Relaxed surfaces of HgCdO2 (R-3m)

Miller indices refer to the conventional cell with roughly a = 3.5 Å, c = 18.6 Å. A slab's termination, or an adsorbate's site, needn't be the most stable one. Unless it was free, the lattice is the bulk crystal's, which may come from another functional.

A (01-12) slab (5 Cd, 5 Hg and 10 O atoms), relaxed in r2SCAN+rVV10:
20
Lattice="3.4569 0 0 0 6.5437 0 0 0 26.9866" pbc="T T F"
O 0 2.906 7.296
Hg 0 4.808 7.786
Cd 1.728 1.643 7.883
O 0 0.188 8.279
O 1.728 1.94 10.141
Cd 0 0.546 10.633
Hg 1.728 3.829 10.686
O 1.728 5.722 11.217
O 0 1.008 12.915
Hg 0 2.891 13.493
Cd 1.728 6.163 13.493
O 0 4.775 14.071
O 1.728 0.06 15.77
Hg 1.728 1.954 16.3
Cd 0 5.237 16.353
O 1.728 3.842 16.846
O 0 5.595 18.708
Cd 1.728 4.14 19.103
Hg 0 0.974 19.201
O 0 2.877 19.69
